Relaxed structures: P-3m1 AgScSe2(10-10) on Pmc21 AlGaN2(110) [wurtzite (10-10)]

4 cells of AgScSe2(10-10) on 3 of AlGaN2(110), with [0001] along [1-10]; the film is strained by −1.8% and −4.8% in the plane and +3.2% along its normal. The learned potential PET-MAD placed the film on the substrate, for up to three pairs of terminations. DFT then relaxed up to 6 Å on each side of the interface, with the rest of the substrate held and the rest of the film rigid, and the same atoms of each slab alone.

The interface (28 Ag, 42 Al, 42 Ga, 84 N, 28 Sc and 56 Se atoms), relaxed in r2SCAN+rVV10:
280
Lattice="0 6.2776 0 -15.2632 0 0 0 0 56" pbc="T T F"
N -14.599 0.733 6.918
N -9.511 0.733 6.918
N -4.424 0.733 6.918
N -14.666 3.94 6.916
N -9.578 3.94 6.916
N -4.49 3.94 6.916
Al -12.853 0.768 7.14
Al -7.765 0.768 7.14
Al -2.677 0.768 7.14
Ga -12.872 3.917 7.14
Ga -7.784 3.917 7.14
Ga -2.696 3.917 7.14
Ga -15.234 2.321 7.692
Ga -10.147 2.321 7.692
Ga -5.059 2.321 7.692
Al -15.242 5.492 7.699
N -12.045 5.51 7.731
Al -10.155 5.492 7.699
N -6.957 5.51 7.731
Al -5.067 5.492 7.699
N -1.869 5.51 7.731
N -12.101 2.312 7.793
N -7.013 2.312 7.793
N -1.926 2.312 7.793
N -14.608 2.307 9.613
Al -12.729 2.336 9.633
N -9.52 2.307 9.613
Al -7.641 2.336 9.633
N -4.433 2.307 9.613
Al -2.553 2.336 9.633
N -14.685 5.511 9.572
Ga -12.74 5.49 9.633
N -9.598 5.511 9.572
Ga -7.652 5.49 9.633
N -4.51 5.511 9.572
Ga -2.564 5.49 9.633
Al -15.25 0.778 10.484
N -12.06 0.804 10.474
Al -10.162 0.778 10.484
N -6.972 0.804 10.474
Al -5.074 0.778 10.484
N -1.885 0.804 10.474
Ga -15.247 3.901 10.486
N -12.126 3.882 10.51
Ga -10.159 3.901 10.486
N -7.039 3.882 10.51
Ga -5.071 3.901 10.486
N -1.951 3.882 10.51
N -14.683 0.807 12.289
Ga -12.722 0.782 12.304
N -9.595 0.807 12.289
Ga -7.634 0.782 12.304
N -4.507 0.807 12.289
Ga -2.546 0.782 12.304
N -14.608 3.876 12.329
Al -12.72 3.909 12.311
N -9.52 3.876 12.329
Al -7.632 3.909 12.311
N -4.433 3.876 12.329
Al -2.544 3.909 12.311
Al -10.176 2.348 13.213
Al -5.088 2.348 13.213
Al 0 2.348 13.213
N -12.064 2.38 13.194
N -6.976 2.38 13.194
N -1.889 2.38 13.194
N -12.139 5.449 13.234
N -7.051 5.449 13.234
N -1.963 5.449 13.234
Ga -10.178 5.475 13.22
Ga -5.09 5.475 13.22
Ga -0.002 5.475 13.22
N -14.683 2.379 15.009
Ga -12.722 2.354 15.023
N -9.595 2.379 15.009
Ga -7.634 2.354 15.023
N -4.507 2.379 15.009
Ga -2.546 2.354 15.023
N -14.608 5.448 15.049
N -9.52 5.448 15.049
N -4.433 5.448 15.049
Al -12.72 5.481 15.03
Al -7.632 5.481 15.03
Al -2.544 5.481 15.03
Ga -10.178 0.769 15.939
Ga -5.09 0.769 15.939
Ga -0.002 0.769 15.939
Al -10.176 3.92 15.932
Al -5.088 3.92 15.932
Al 0 3.92 15.932
N -12.064 3.952 15.914
N -6.976 3.952 15.914
N -1.889 3.952 15.914
N -12.139 0.744 15.954
N -7.051 0.744 15.954
N -1.963 0.744 15.954
Ga -12.722 3.926 17.743
Ga -7.634 3.926 17.743
Ga -2.546 3.926 17.743
N -14.683 3.951 17.729
N -9.595 3.951 17.729
N -4.507 3.951 17.729
N -14.608 0.743 17.769
N -9.52 0.743 17.769
N -4.433 0.743 17.769
Al -12.72 0.775 17.75
Al -7.632 0.775 17.75
Al -2.544 0.775 17.75
N -12.064 5.524 18.634
N -6.976 5.524 18.634
N -1.889 5.524 18.634
N -12.139 2.316 18.674
Ga -10.178 2.341 18.659
N -7.051 2.316 18.674
Ga -5.09 2.341 18.659
N -1.963 2.316 18.674
Ga -0.002 2.341 18.659
Al -10.176 5.492 18.652
Al -5.088 5.492 18.652
Al 0 5.492 18.652
N -9.591 5.501 20.434
N -4.495 5.508 20.434
N -14.604 2.324 20.486
Al -12.71 2.345 20.461
N -9.526 2.314 20.486
N -4.433 2.341 20.48
Al -2.545 2.348 20.472
Al -7.633 2.351 20.482
N -14.678 5.498 20.462
Ga -12.711 5.492 20.464
Ga -7.631 5.502 20.484
Ga -2.539 5.498 20.48
N -12.054 0.824 21.331
Al -5.099 0.786 21.299
Al -0.004 0.786 21.33
Al -10.156 0.758 21.357
N -6.979 0.828 21.369
N -1.88 0.829 21.356
N -12.145 3.876 21.389
Ga -10.169 3.916 21.39
N -7.046 3.891 21.407
Ga -5.101 3.928 21.388
N -1.962 3.876 21.413
Ga -0.016 3.894 21.396
N -4.458 0.803 23.031
N -9.561 0.737 23.129
N -14.675 0.822 23.111
Ga -12.719 0.757 23.151
Ga -2.537 0.816 23.218
Al -12.732 3.928 23.183
N -9.497 3.884 23.211
Al -2.542 3.914 23.239
Ga -7.597 0.831 23.273
N -14.632 3.825 23.321
Al -7.593 3.926 23.253
N -4.418 3.925 23.267
Al -10.076 2.3 23.947
Al -5.063 2.301 23.949
N -11.977 2.367 23.998
N -12.166 5.462 23.997
N -1.928 5.467 24.025
Ga -0.057 5.511 24.005
Ga -5.128 5.571 24.041
Al -0.138 2.26 24.084
N -6.998 5.479 24.088
N -1.987 2.419 24.223
N -6.867 2.452 24.154
Ga -10.234 5.443 24.244
Se -12.259 2.736 25.869
Ag -8.242 5.359 25.935
Ag -13.305 5.601 25.931
Ag -2.845 5.266 26.016
Se -4.673 1.008 26.091
Se -9.025 1.842 26.069
Se -0.141 0.912 26.243
Sc -2.467 2.429 26.533
Sc -6.671 2.712 26.574
Ag -10.688 6.161 26.846
Sc -14.193 2.754 27.571
Sc -10.254 3.417 27.56
Se -4.497 4.03 27.572
Se -0.931 4.201 27.97
Se -8.005 4.453 28.338
Se -12.462 4.589 28.412
Se -2.681 1.336 29.229
Se -6.481 1.431 29.196
Se -10.336 1.473 29.358
Se -14.121 1.282 29.604
Ag -4.663 5.727 29.646
Ag -0.916 5.855 30.234
Sc -4.567 2.725 30.525
Sc -8.311 2.87 30.535
Ag -8.31 6.095 30.506
Sc -0.852 2.798 30.581
Sc -12.231 2.895 30.631
Ag -12.103 6.041 30.677
Se -14.115 4.364 31.688
Se -10.299 4.364 31.688
Se -6.483 4.364 31.688
Se -2.668 4.364 31.688
Se -12.207 1.399 32.803
Se -8.392 1.399 32.803
Se -4.576 1.399 32.803
Se -0.76 1.399 32.803
Sc -14.115 2.881 33.982
Sc -10.299 2.881 33.982
Sc -6.484 2.881 33.982
Sc -2.668 2.881 33.982
Ag -14.115 6.021 33.981
Ag -10.299 6.021 33.981
Ag -6.483 6.021 33.981
Ag -2.667 6.021 33.981
Se -12.207 4.364 35.16
Se -8.391 4.364 35.16
Se -4.575 4.364 35.16
Se -0.76 4.364 35.16
Se -14.115 1.399 36.275
Se -10.299 1.399 36.275
Se -6.484 1.399 36.275
Se -2.668 1.399 36.275
Sc -12.207 2.881 37.454
Sc -8.392 2.881 37.454
Sc -4.576 2.881 37.454
Sc -0.76 2.881 37.454
Ag -12.207 6.021 37.453
Ag -8.391 6.021 37.453
Ag -4.575 6.021 37.453
Ag -0.76 6.021 37.453
Se -14.115 4.364 38.632
Se -10.299 4.364 38.632
Se -6.483 4.364 38.632
Se -2.668 4.364 38.632
Se -12.207 1.399 39.748
Se -8.392 1.399 39.748
Se -4.576 1.399 39.748
Se -0.76 1.399 39.748
Sc -14.115 2.881 40.926
Sc -10.299 2.881 40.926
Sc -6.484 2.881 40.926
Sc -2.668 2.881 40.926
Ag -14.115 6.021 40.925
Ag -10.299 6.021 40.925
Ag -6.483 6.021 40.925
Ag -2.667 6.021 40.925
Se -12.207 4.364 42.104
Se -8.391 4.364 42.104
Se -4.575 4.364 42.104
Se -0.76 4.364 42.104
Se -14.115 1.399 43.22
Se -10.299 1.399 43.22
Se -6.484 1.399 43.22
Se -2.668 1.399 43.22
Sc -12.208 2.885 44.382
Sc -8.392 2.885 44.382
Sc -4.576 2.885 44.382
Sc -0.76 2.885 44.382
Ag -12.21 6.1 44.447
Ag -8.394 6.1 44.447
Ag -4.578 6.1 44.447
Ag -0.762 6.1 44.447
Se -14.115 4.411 45.479
Se -10.3 4.411 45.479
Se -6.484 4.411 45.479
Se -2.668 4.411 45.479
Se -12.21 1.478 46.778
Se -8.394 1.478 46.778
Se -4.578 1.478 46.778
Se -0.762 1.478 46.778
Sc -14.118 3.143 47.767
Sc -10.302 3.143 47.767
Sc -6.486 3.143 47.767
Sc -2.671 3.143 47.767
Ag -14.119 6.058 47.835
Ag -10.303 6.058 47.835
Ag -6.488 6.058 47.835
Ag -2.672 6.058 47.835
Se -12.209 4.411 49.058
Se -8.393 4.411 49.058
Se -4.577 4.411 49.058
Se -0.761 4.411 49.058

The strained slab of P-3m1 AgScSe2(10-10) alone (28 Ag, 28 Sc and 56 Se atoms), relaxed in r2SCAN+rVV10:
112
Lattice="0 6.2776 0 -15.2632 0 0 0 0 38.4" pbc="T T F"
Se -12.327 1.285 7.626
Se -8.512 1.278 7.63
Se -4.696 1.281 7.627
Se -0.879 1.279 7.63
Ag -14.232 5.876 8.743
Ag -10.423 5.876 8.744
Ag -6.599 5.874 8.741
Ag -2.791 5.874 8.742
Sc -14.235 2.547 8.914
Sc -10.418 2.547 8.914
Sc -6.604 2.545 8.914
Sc -2.787 2.545 8.915
Se -12.326 4.23 9.883
Se -8.51 4.23 9.881
Se -4.695 4.227 9.883
Se -0.879 4.23 9.882
Se -14.233 1.259 11.18
Se -10.418 1.26 11.18
Se -6.602 1.258 11.18
Se -2.786 1.258 11.181
Ag -12.326 5.855 12.191
Ag -8.511 5.853 12.187
Ag -4.694 5.852 12.187
Ag -0.877 5.853 12.188
Sc -12.326 2.788 12.285
Sc -8.509 2.788 12.284
Sc -4.694 2.787 12.285
Sc -0.879 2.788 12.284
Se -14.233 4.284 13.437
Se -10.418 4.284 13.437
Se -6.602 4.284 13.437
Se -2.786 4.284 13.437
Se -12.326 1.32 14.553
Se -8.51 1.32 14.553
Se -4.694 1.32 14.553
Se -0.878 1.32 14.553
Sc -14.233 2.802 15.732
Sc -10.418 2.802 15.732
Sc -6.602 2.802 15.732
Sc -2.786 2.802 15.732
Ag -14.233 5.941 15.731
Ag -10.417 5.941 15.731
Ag -6.602 5.941 15.731
Ag -2.786 5.941 15.731
Se -12.325 4.284 16.91
Se -8.51 4.284 16.91
Se -4.694 4.284 16.91
Se -0.878 4.284 16.91
Se -14.233 1.32 18.025
Se -10.418 1.32 18.025
Se -6.602 1.32 18.025
Se -2.786 1.32 18.025
Sc -12.326 2.802 19.204
Sc -8.51 2.802 19.204
Sc -4.694 2.802 19.204
Sc -0.878 2.802 19.204
Ag -12.325 5.941 19.203
Ag -8.509 5.941 19.203
Ag -4.694 5.941 19.203
Ag -0.878 5.941 19.203
Se -14.233 4.284 20.382
Se -10.418 4.284 20.382
Se -6.602 4.284 20.382
Se -2.786 4.284 20.382
Se -12.326 1.32 21.497
Se -8.51 1.32 21.497
Se -4.694 1.32 21.497
Se -0.878 1.32 21.497
Sc -14.233 2.802 22.676
Sc -10.418 2.802 22.676
Sc -6.602 2.802 22.676
Sc -2.786 2.802 22.676
Ag -14.233 5.941 22.675
Ag -10.417 5.941 22.675
Ag -6.602 5.941 22.675
Ag -2.786 5.941 22.675
Se -12.325 4.284 23.854
Se -8.51 4.284 23.854
Se -4.694 4.284 23.854
Se -0.878 4.284 23.854
Se -14.233 1.32 24.969
Se -10.418 1.32 24.969
Se -6.602 1.32 24.969
Se -2.786 1.32 24.969
Sc -12.326 2.805 26.132
Sc -8.51 2.805 26.132
Sc -4.695 2.805 26.132
Sc -0.879 2.805 26.132
Ag -12.328 6.021 26.197
Ag -8.512 6.021 26.197
Ag -4.697 6.021 26.197
Ag -0.881 6.021 26.197
Se -14.234 4.332 27.229
Se -10.418 4.332 27.229
Se -6.602 4.332 27.229
Se -2.786 4.332 27.229
Se -12.328 1.399 28.528
Se -8.512 1.399 28.528
Se -4.696 1.399 28.528
Se -0.88 1.399 28.528
Sc -14.236 3.063 29.517
Sc -10.421 3.063 29.517
Sc -6.605 3.063 29.517
Sc -2.789 3.063 29.517
Ag -14.238 5.979 29.585
Ag -10.422 5.979 29.585
Ag -6.606 5.979 29.585
Ag -2.79 5.979 29.585
Se -12.327 4.332 30.808
Se -8.511 4.332 30.808
Se -4.695 4.332 30.808
Se -0.879 4.332 30.808
